Relaxed structures from a DFT study of interstitial H in a stack of orthorhombic Hf0.5Zr0.5O2 between TiN(111) electrodes

They can include metastable forms and reference structures, such as a clean host or a free molecule. Learned potentials proposed many of the starting structures, and made any amorphous part.

A periodic cell (HHf36N60O144Ti80Zr36, net moment 1 μB), relaxed in r2SCAN:
357
Lattice="15.1531 0 0 0 10.5307 0 -2.4378 1.1262 24.9902" pbc="T T T"
Ti 11.773 0.094 -0.002
Ti 8.752 0.16 -0.002
Ti 1.103 2.758 0.041
Ti 10.169 2.79 0.011
Ti 4.084 2.852 0.023
Ti 1.103 8.032 0.041
Ti 4.099 8.118 0.015
Ti 10.24 8.102 0.005
Ti 2.667 0.179 0.081
Ti 2.659 5.439 0.073
N 7.182 1.095 1.046
N 10.221 6.309 1.015
N 1.115 1.029 1.144
N 10.255 1.028 1.085
N 4.154 1.089 1.126
N 13.257 1.059 1.094
N 2.601 3.681 1.141
N 5.646 3.73 1.075
N 8.69 3.712 1.069
N 11.731 3.683 1.066
N 14.745 3.674 1.1
N 1.117 6.297 1.141
N 4.147 6.349 1.122
N 13.25 6.309 1.079
N 7.164 6.362 1.072
N 2.605 8.949 1.146
N 11.748 8.928 1.097
N 14.757 8.944 1.125
N 5.654 8.991 1.096
N 8.693 8.954 1.066
Ti 8.693 7.198 2.226
Ti 8.691 1.941 2.26
Ti 11.741 1.947 2.268
Ti 14.748 1.925 2.323
Ti 2.622 1.953 2.339
Ti 5.658 1.963 2.271
Ti 13.251 4.543 2.28
Ti 1.118 4.561 2.329
Ti 4.144 4.58 2.322
Ti 7.179 4.573 2.258
Ti 10.219 4.592 2.261
Ti 2.62 7.214 2.339
Ti 5.656 7.236 2.267
Ti 11.735 7.209 2.271
Ti 14.746 7.182 2.325
Ti 1.106 9.834 2.333
Ti 4.156 9.846 2.323
Ti 7.183 9.843 2.263
Ti 10.219 9.841 2.305
Ti 13.247 9.812 2.296
N 5.665 0.206 3.516
N 8.708 0.192 3.502
N 11.735 0.18 3.531
N 7.187 2.824 3.497
N 10.22 2.816 3.507
N 13.238 2.812 3.544
N 11.728 5.443 3.513
N 5.662 5.464 3.512
N 8.706 5.454 3.488
N 7.191 8.088 3.499
N 10.219 8.073 3.51
N 2.622 0.177 3.573
N 14.747 0.181 3.569
N 1.105 2.811 3.577
N 4.139 2.817 3.555
N 2.622 5.44 3.573
N 14.746 5.441 3.561
N 1.104 8.076 3.576
N 4.141 8.079 3.553
N 13.234 8.073 3.55
Ti 7.197 1.037 4.718
Ti 8.709 3.697 4.713
Ti 7.185 6.32 4.706
Ti 10.211 6.345 4.745
Ti 8.703 8.962 4.721
Ti 13.213 1.038 4.802
Ti 1.119 1.051 4.841
Ti 4.137 1.057 4.79
Ti 10.215 1.075 4.753
Ti -0.411 3.697 4.786
Ti 2.639 3.7 4.827
Ti 5.653 3.683 4.758
Ti 11.716 3.696 4.784
Ti 1.126 6.317 4.835
Ti 4.137 6.312 4.798
Ti 13.208 6.301 4.788
Ti -0.409 8.964 4.796
Ti 2.64 8.958 4.821
Ti 5.67 8.962 4.756
Ti 11.717 8.958 4.797
N 8.706 1.929 5.929
N 5.706 1.951 5.939
N 10.211 4.548 5.936
N 7.196 4.585 5.874
N 5.678 7.214 5.933
N 8.699 7.19 5.928
N 10.201 9.82 5.939
N 7.189 9.874 5.908
N -0.428 1.932 6.006
N 2.647 1.906 6.014
N 11.724 1.961 5.968
N 4.165 4.547 5.995
N 1.11 4.574 6.005
N 13.189 4.6 6.003
N -0.433 7.197 5.995
N 2.637 7.173 5.997
N 11.717 7.223 5.969
N 1.099 9.837 6.007
N 4.168 9.822 5.961
N 13.179 9.866 6.01
Ti 7.234 2.873 7.015
Ti 5.736 5.435 7.007
Ti 8.692 5.402 7.045
Ti 7.204 8.127 6.99
Ti 5.657 10.745 7.027
Ti 1.103 2.826 7.144
Ti 4.221 2.796 7.149
Ti 10.221 2.771 7.116
Ti 13.259 2.876 7.104
Ti -0.455 5.435 7.116
Ti 11.64 5.508 7.094
Ti 10.214 8.047 7.113
Ti 1.091 8.09 7.144
Ti 4.203 8.099 7.114
Ti 13.246 8.138 7.097
Ti -0.483 10.698 7.13
Ti 8.701 10.697 7.05
Ti 11.624 10.783 7.112
Ti 2.662 5.389 7.173
Ti 2.683 10.63 7.172
O 5.825 9.02 8.134
O 5.851 3.696 8.191
O 7.169 6.364 8.158
O 1.22 1.118 8.348
O -0.544 3.537 8.436
O 8.714 3.627 8.436
O 1.165 6.407 8.363
O -0.568 8.792 8.434
O 4.243 0.934 8.488
O 9.928 1.033 8.497
O 9.958 6.279 8.473
O 8.711 8.826 8.463
Zr 2.681 2.276 9.55
Zr 10.47 4.483 9.57
Zr 0.75 4.734 9.58
Zr 2.623 7.558 9.573
Zr 10.467 9.765 9.568
Zr 0.721 9.995 9.578
Zr 8.096 1.854 9.728
Zr 13.114 1.716 9.827
Zr 4.928 4.43 9.844
Zr 13.092 7.015 9.829
Zr 8.105 7.112 9.78
Zr 4.835 9.659 9.788
O 6.666 0.596 10.613
O 6.644 3.174 10.722
O 11.733 3.192 10.703
O 6.659 5.842 10.7
O 6.612 8.441 10.703
O 11.707 8.46 10.712
O 11.709 0.558 10.826
O 11.706 5.824 10.818
O 1.784 0.728 11.006
O 1.375 3.276 10.98
O -0.811 5.552 11.039
O 1.773 5.989 11.036
O 1.314 8.559 11.023
O 9.176 0.502 11.086
O 9.199 3.125 11.125
O 9.175 5.772 11.077
O -0.809 10.803 11.078
O 4.008 2.906 11.165
O 9.168 8.374 11.189
O 3.951 8.161 11.255
O 14.035 2.796 11.444
O 13.992 8.044 11.482
O 4.389 10.698 11.602
O 4.397 5.42 11.657
Hf 7.738 9.746 11.937
Hf 5.536 1.8 12.002
Hf 10.57 1.841 12.049
Hf 12.909 4.407 12.034
Hf 7.752 4.472 11.963
Hf 5.513 7.082 12.021
Hf 10.58 7.103 12.068
Hf 12.896 9.678 12.055
Hf 0.481 1.79 12.202
Hf 2.707 4.446 12.172
Hf 0.467 7.061 12.219
Hf 2.705 9.704 12.159
O 6.895 0.666 13.24
O 11.897 0.618 13.319
O 6.462 3.298 13.256
O 11.519 3.262 13.286
O 6.898 5.933 13.27
O 11.905 5.881 13.312
O 11.51 8.528 13.299
O 6.457 8.571 13.255
O 1.43 3.166 13.471
O 1.77 5.796 13.502
O 1.425 8.431 13.493
O 1.769 11.068 13.49
O 8.856 3.99 13.748
O 9.526 1.36 13.797
O 9.529 6.62 13.803
O 8.838 9.266 13.762
O -0.607 1.277 13.922
O 4.535 1.407 13.911
O -1.255 3.969 13.865
O 3.773 3.95 13.938
O -0.608 6.54 13.936
O 4.539 6.681 13.942
O -1.263 9.238 13.883
O 3.769 9.228 13.948
Zr 7.834 2.238 14.562
Zr 12.892 2.2 14.62
Zr 10.512 4.835 14.594
Zr 5.458 4.867 14.557
Zr 7.831 7.507 14.56
Zr 12.893 7.471 14.627
Zr 5.453 10.129 14.555
Zr 10.497 10.104 14.596
Zr 2.836 2.164 14.725
Zr 2.831 7.436 14.735
Zr 0.394 4.788 14.759
Zr 0.4 10.058 14.754
O 6.865 0.838 15.85
O 6.483 3.484 15.839
O 6.476 8.746 15.847
O 11.879 0.844 15.9
O 11.521 3.473 15.876
O 6.871 6.101 15.861
O 11.881 6.107 15.892
O 11.516 8.74 15.879
O 1.765 0.853 16.011
O 1.43 3.474 16.033
O 1.766 6.119 16.02
O 1.424 8.743 16.042
O 8.875 2.813 16.342
O 8.871 8.076 16.344
O -1.228 2.798 16.408
O 4.445 5.422 16.368
O 9.5 5.423 16.38
O -1.236 8.058 16.42
O 4.442 10.691 16.364
O 9.491 10.696 16.381
O 3.823 2.802 16.457
O -0.622 5.43 16.496
O 3.821 8.07 16.465
O -0.624 10.697 16.494
Hf 5.502 1.885 17.097
Hf 10.514 1.892 17.14
Hf 7.828 4.515 17.126
Hf 5.501 7.151 17.099
Hf 10.515 7.159 17.131
Hf 7.824 9.782 17.126
Hf 2.805 4.535 17.22
Hf 12.86 4.512 17.169
Hf 2.806 9.799 17.22
Hf 12.857 9.78 17.172
Hf 0.418 1.889 17.26
Hf 0.417 7.155 17.268
O 6.497 3.228 18.391
O 11.504 3.258 18.437
O 6.829 5.87 18.434
O 11.856 5.889 18.442
O 6.485 8.497 18.419
O 11.502 8.517 18.435
O 6.827 11.137 18.435
O 1.745 5.811 18.526
O 1.748 11.082 18.518
O 11.852 11.151 18.456
O 1.435 3.184 18.589
O 1.437 8.45 18.593
O 4.444 1.343 18.793
O 4.436 6.611 18.78
O 9.473 1.372 18.881
O -1.267 3.976 18.915
O 3.824 3.955 18.925
O 8.832 3.984 18.918
O 9.471 6.625 18.87
O -1.268 9.244 18.919
O 3.821 9.227 18.933
O 8.831 9.254 18.896
O -0.624 1.343 19.006
O -0.624 6.607 19.012
Zr 7.822 2.209 19.715
Zr 12.865 2.237 19.724
Zr 5.447 4.867 19.669
Zr 10.476 4.881 19.697
Zr 7.829 7.462 19.709
Zr 12.858 7.504 19.721
Zr 5.439 10.137 19.684
Zr 10.465 10.137 19.708
Zr 2.875 2.157 19.772
Zr 0.378 4.806 19.793
Zr 2.883 7.42 19.776
Zr 0.382 10.073 19.786
O 1.695 0.948 21.039
O 6.435 3.527 20.978
O 11.412 3.532 21.06
O 4.189 5.767 21.113
O 6.757 6.136 21.113
O 1.698 6.21 21.052
O 11.875 6.163 21.059
O 6.417 8.779 21.063
O 11.434 8.806 21.059
O 4.181 11.026 21.132
O 6.736 11.417 21.094
O 11.901 11.433 21.087
O 1.407 3.585 21.24
O 1.392 8.849 21.24
O 8.905 8.178 21.343
O 8.849 2.898 21.448
O -1.264 2.967 21.408
O 3.87 3.081 21.425
O 9.398 5.593 21.384
O -1.261 8.227 21.41
O 3.85 8.33 21.433
O 9.421 10.888 21.373
O -0.721 5.515 21.486
O -0.705 10.78 21.488
Hf 7.887 9.791 22.125
Hf 0.279 1.93 22.182
Hf 5.33 1.986 22.211
Hf 7.877 4.545 22.162
Hf 2.839 4.729 22.229
Hf 0.269 7.182 22.194
Hf 5.335 7.226 22.213
Hf 2.821 9.962 22.219
Hf 10.489 1.995 22.265
Hf 12.788 4.633 22.277
Hf 10.463 7.246 22.273
Hf 12.813 9.88 22.26
O 12.21 3.038 23.626
O 6.348 3.071 23.643
O 4.63 5.689 23.612
O 11.088 5.653 23.59
O 12.238 8.315 23.634
O 10.982 10.946 23.627
O 4.749 11.075 23.648
O 1.638 5.756 23.665
O 1.633 11.036 23.655
O 7.773 11.007 23.763
O 0.209 3.06 23.851
H 7.674 5.587 23.916
O 0.22 8.337 23.852
Ti 10.794 3.931 24.922
Ti 4.728 4.019 24.922
Ti 9.333 6.543 24.94
Ti 6.197 6.595 24.937
Ti 10.847 9.212 24.935
Ti 4.686 9.288 24.922
Ti 3.214 1.309 24.98
Ti 12.334 1.303 24.965
Ti 3.231 6.602 24.963
Ti 12.353 6.575 24.952

A periodic cell (HHf36N60O144Ti80Zr36, net moment 0.7 μB), relaxed in r2SCAN:
357
Lattice="15.1531 0 0 0 10.5307 0 -2.4378 1.1262 24.9902" pbc="T T T"
Ti 11.816 0.089 0.006
Ti 8.812 0.175 0.007
Ti 1.16 2.779 0.034
Ti 10.221 2.841 0.026
Ti 4.14 2.872 0.018
Ti 1.167 8.051 0.042
Ti 4.156 8.149 0.019
Ti 10.229 8.053 0.014
Ti 2.723 0.199 0.07
Ti 2.724 5.465 0.073
N 7.24 1.122 1.033
N 1.162 1.045 1.131
N 4.212 1.105 1.116
N 10.308 1.057 1.084
N 13.3 1.06 1.091
N 2.658 3.703 1.135
N 5.712 3.744 1.078
N 11.78 3.687 1.087
N 14.793 3.689 1.102
N 8.753 3.753 1.089
N 1.169 6.313 1.135
N 13.305 6.319 1.095
N 4.219 6.373 1.111
N 7.233 6.383 1.081
N 11.791 8.927 1.119
N 2.657 8.969 1.14
N 5.723 9.003 1.068
N 8.751 8.984 1.119
N 14.797 8.958 1.111
Ti 14.793 1.931 2.321
Ti 2.673 1.971 2.332
Ti 5.718 1.994 2.259
Ti 8.732 1.958 2.267
Ti 11.803 1.957 2.266
Ti 1.173 4.578 2.325
Ti 4.199 4.599 2.319
Ti 7.244 4.6 2.261
Ti 13.288 4.566 2.281
Ti 2.675 7.233 2.331
Ti 14.797 7.189 2.315
Ti 5.711 7.259 2.258
Ti 8.688 7.261 2.346
Ti 11.847 7.254 2.347
Ti 10.275 9.842 2.307
Ti 13.3 9.83 2.299
Ti 1.175 9.851 2.325
Ti 4.191 9.867 2.315
Ti 7.224 9.865 2.263
Ti 10.268 4.517 2.354
N 5.711 0.226 3.51
N 8.752 0.21 3.51
N 11.783 0.194 3.535
N 7.234 2.841 3.503
N 10.266 2.824 3.516
N 13.285 2.825 3.55
N 5.711 5.481 3.514
N 8.761 5.477 3.501
N 11.769 5.461 3.516
N 4.189 8.097 3.548
N 7.221 8.116 3.511
N 10.267 8.085 3.524
N 2.669 0.196 3.569
N 14.796 0.197 3.564
N 1.154 2.825 3.568
N 4.185 2.833 3.551
N 2.672 5.457 3.567
N 14.796 5.454 3.561
N 1.154 8.091 3.569
N 13.286 8.09 3.553
Ti 7.235 1.053 4.732
Ti 8.738 3.726 4.717
Ti 7.226 6.325 4.716
Ti 10.257 6.359 4.74
Ti 8.755 8.993 4.726
Ti 13.258 1.049 4.81
Ti 1.162 1.065 4.832
Ti 4.181 1.067 4.783
Ti 10.257 1.106 4.755
Ti -0.36 3.708 4.778
Ti 2.681 3.714 4.828
Ti 5.692 3.695 4.758
Ti 11.764 3.722 4.791
Ti 1.177 6.334 4.831
Ti 4.176 6.328 4.794
Ti 13.251 6.303 4.789
Ti -0.364 8.979 4.785
Ti 2.684 8.973 4.815
Ti 5.714 8.979 4.752
Ti 11.745 8.977 4.802
N 8.741 1.944 5.939
N 5.741 1.968 5.941
N 7.228 4.598 5.885
N 10.253 4.562 5.945
N 5.715 7.227 5.936
N 8.739 7.205 5.941
N 10.243 9.849 5.949
N 7.225 9.893 5.913
N 2.688 1.92 6.007
N -0.385 1.95 5.998
N 11.768 1.972 5.974
N 1.152 4.587 5.994
N 4.204 4.561 5.989
N 13.236 4.609 6.011
N -0.388 7.212 5.989
N 2.679 7.188 5.994
N 11.758 7.233 5.98
N 1.139 9.849 5.996
N 4.21 9.838 5.96
N 13.219 9.879 6.012
Ti 7.27 2.888 7.018
Ti 5.764 5.447 7.006
Ti 7.24 8.152 6.997
Ti 5.69 10.762 7.033
Ti 1.136 2.84 7.139
Ti 10.259 2.774 7.126
Ti 13.297 2.883 7.102
Ti 8.735 5.407 7.056
Ti -0.403 5.452 7.105
Ti 11.679 5.523 7.108
Ti 1.131 8.105 7.137
Ti 4.234 8.114 7.112
Ti 10.249 8.054 7.125
Ti 13.292 8.15 7.093
Ti -0.435 10.717 7.123
Ti 8.738 10.697 7.057
Ti 11.67 10.796 7.128
Ti 4.254 2.809 7.15
Ti 2.699 5.397 7.17
Ti 2.717 10.646 7.169
O 7.2 6.378 8.15
O 5.851 9.033 8.136
O 5.878 3.717 8.191
O 1.241 1.128 8.336
O 1.194 6.416 8.348
O -0.508 3.556 8.416
O 8.736 3.634 8.438
O -0.526 8.815 8.409
O 4.266 0.944 8.491
O 9.948 1.048 8.503
O 9.989 6.294 8.48
O 8.731 8.834 8.465
Zr 2.687 2.282 9.548
Zr 10.475 4.484 9.569
Zr 0.766 4.745 9.573
Zr 2.632 7.559 9.571
Zr 10.474 9.769 9.568
Zr 0.74 10.005 9.57
Zr 8.092 1.855 9.731
Zr 13.094 1.695 9.827
Zr 4.925 4.431 9.842
Zr 13.073 6.992 9.831
Zr 8.1 7.117 9.791
Zr 4.839 9.667 9.784
O 6.656 0.595 10.606
O 6.635 3.17 10.719
O 11.716 3.174 10.704
O 6.648 5.841 10.693
O 6.606 8.438 10.695
O 11.691 8.442 10.712
O 11.698 0.547 10.843
O 11.695 5.811 10.834
O 1.784 0.735 11.004
O 1.365 3.275 10.971
O -0.819 5.538 11.041
O 1.771 5.997 11.034
O 1.308 8.557 11.012
O 9.184 3.119 11.137
O 9.162 5.766 11.073
O -0.817 10.789 11.073
O 9.163 11.027 11.083
O 4 2.907 11.166
O 9.155 8.37 11.201
O 3.946 8.164 11.251
O 14.021 2.787 11.43
O 13.983 8.04 11.459
O 4.382 10.69 11.605
O 4.388 5.412 11.66
Hf 7.725 9.742 11.936
Hf 5.522 1.798 11.998
Hf 12.894 4.393 12.035
Hf 7.738 4.466 11.963
Hf 5.498 7.078 12.014
Hf 10.551 1.83 12.057
Hf 10.563 7.092 12.077
Hf 12.882 9.664 12.054
Hf 0.462 1.785 12.192
Hf 2.691 4.442 12.168
Hf 0.448 7.057 12.209
Hf 2.69 9.701 12.155
O 6.875 0.662 13.235
O 6.431 8.568 13.239
O 11.872 0.603 13.326
O 6.437 3.295 13.251
O 11.496 3.251 13.288
O 6.877 5.928 13.266
O 11.881 5.866 13.32
O 11.489 8.517 13.301
O 1.403 3.162 13.461
O 1.745 5.79 13.495
O 1.399 8.427 13.481
O 1.742 11.061 13.483
O 9.5 1.35 13.801
O 8.826 3.978 13.754
O 9.503 6.608 13.805
O 8.809 9.255 13.765
O -0.637 1.268 13.91
O 4.508 1.404 13.908
O 3.743 3.94 13.935
O -1.283 3.951 13.863
O -0.638 6.532 13.924
O 4.514 6.677 13.94
O -1.289 9.219 13.877
O 3.738 9.217 13.944
Zr 5.428 4.858 14.547
Zr 5.423 10.122 14.54
Zr 7.804 2.226 14.563
Zr 12.859 2.182 14.623
Zr 10.482 4.823 14.6
Zr 7.797 7.494 14.555
Zr 12.861 7.453 14.634
Zr 10.468 10.091 14.6
Zr 2.801 2.154 14.717
Zr 0.363 4.781 14.747
Zr 2.796 7.424 14.725
Zr 0.367 10.05 14.743
O 6.824 0.822 15.842
O 6.44 3.469 15.83
O 6.436 8.73 15.812
O 11.837 0.829 15.903
O 11.477 3.454 15.88
O 6.831 6.084 15.86
O 11.835 6.093 15.895
O 11.473 8.723 15.885
O 1.724 0.84 16.002
O 1.385 3.46 16.021
O 1.724 6.107 16.01
O 1.38 8.728 16.029
O 8.824 8.056 16.345
O -1.275 2.779 16.409
O 8.824 2.792 16.354
O 4.397 5.403 16.356
O 9.456 5.401 16.387
O -1.282 8.041 16.423
O 4.4 10.674 16.357
O 9.45 10.676 16.382
O 3.775 2.791 16.451
O -0.668 5.412 16.484
O 3.772 8.059 16.457
O -0.67 10.677 16.482
Hf 5.453 1.876 17.082
Hf 10.464 1.865 17.146
Hf 7.777 4.496 17.131
Hf 5.448 7.133 17.078
Hf 10.463 7.134 17.143
Hf 7.77 9.758 17.111
Hf 0.371 1.872 17.248
Hf 2.756 4.523 17.21
Hf 12.815 4.496 17.166
Hf 2.755 9.788 17.208
Hf 12.807 9.766 17.174
Hf 0.374 7.14 17.258
O 6.433 8.488 18.344
O 6.436 3.216 18.377
O 11.447 3.234 18.445
O 6.773 5.859 18.445
O 11.802 5.863 18.436
O 11.446 8.495 18.447
O 6.775 11.129 18.424
O 1.691 5.798 18.516
O 1.692 11.069 18.508
O 11.789 11.125 18.455
O 1.376 3.172 18.575
O 1.379 8.436 18.58
O 4.378 1.347 18.778
O 4.385 6.608 18.774
O 9.418 1.343 18.897
O 3.76 3.949 18.925
O -1.33 3.955 18.917
O 8.771 3.952 18.924
O 9.422 6.597 18.892
O -1.328 9.223 18.919
O 3.753 9.218 18.928
O 8.768 9.217 18.894
O -0.685 1.324 18.989
O -0.683 6.588 18.996
Zr 7.747 2.179 19.698
Zr 12.804 2.206 19.721
Zr 10.424 4.842 19.693
Zr 5.371 4.87 19.685
Zr 7.739 7.449 19.678
Zr 12.804 7.477 19.716
Zr 5.37 10.142 19.653
Zr 10.39 10.106 19.721
Zr 2.812 2.15 19.764
Zr 0.313 4.796 19.775
Zr 2.828 7.405 19.776
Zr 0.319 10.059 19.767
O 6.355 8.756 20.878
O 6.367 3.498 20.951
O 11.815 6.118 21.032
O 1.617 6.2 21.04
O 1.622 11.464 21.03
O 11.339 3.482 21.085
O 4.114 5.751 21.115
O 11.354 8.762 21.088
O 4.129 11.021 21.147
O 6.674 11.382 21.108
O 11.821 11.392 21.064
O 1.35 3.568 21.209
O 6.708 6.114 21.154
O 1.327 8.832 21.212
O 8.758 2.84 21.445
O -1.321 2.939 21.402
O 3.809 3.056 21.42
O 9.35 5.522 21.404
O 8.779 8.109 21.384
O -1.328 8.203 21.408
O 3.789 8.325 21.422
O 9.331 10.797 21.398
O -0.782 5.49 21.479
O -0.776 10.757 21.475
Hf 0.206 1.904 22.183
Hf 10.381 1.905 22.228
Hf 5.299 2 22.213
Hf 7.801 4.484 22.167
Hf 2.759 4.702 22.182
Hf 0.199 7.168 22.19
Hf 10.379 7.186 22.212
Hf 5.319 7.304 22.248
Hf 7.72 9.688 22.181
Hf 2.747 9.945 22.175
Hf 12.732 4.604 22.277
Hf 12.745 9.866 22.275
O 6.406 3.121 23.609
O 11.106 5.661 23.59
O 4.797 5.79 23.649
N 6.484 8.39 23.606
O 11.016 10.919 23.62
O 12.278 3.057 23.667
O 1.687 5.761 23.667
O 12.316 8.351 23.694
O 1.693 11.033 23.661
O 4.835 11.115 23.678
O 0.263 3.077 23.834
O 0.265 8.345 23.84
O 7.802 10.971 23.797
H 7.804 5.645 23.921
Ti 10.846 3.942 24.93
Ti 4.814 4.081 24.918
Ti 9.472 6.497 24.911
Ti 12.402 6.6 24.948
Ti 6.308 6.669 24.947
Ti 4.872 9.273 24.897
Ti 3.279 1.328 24.981
Ti 12.379 1.331 24.954
Ti 3.297 6.598 24.974
Ti 10.842 9.192 24.952
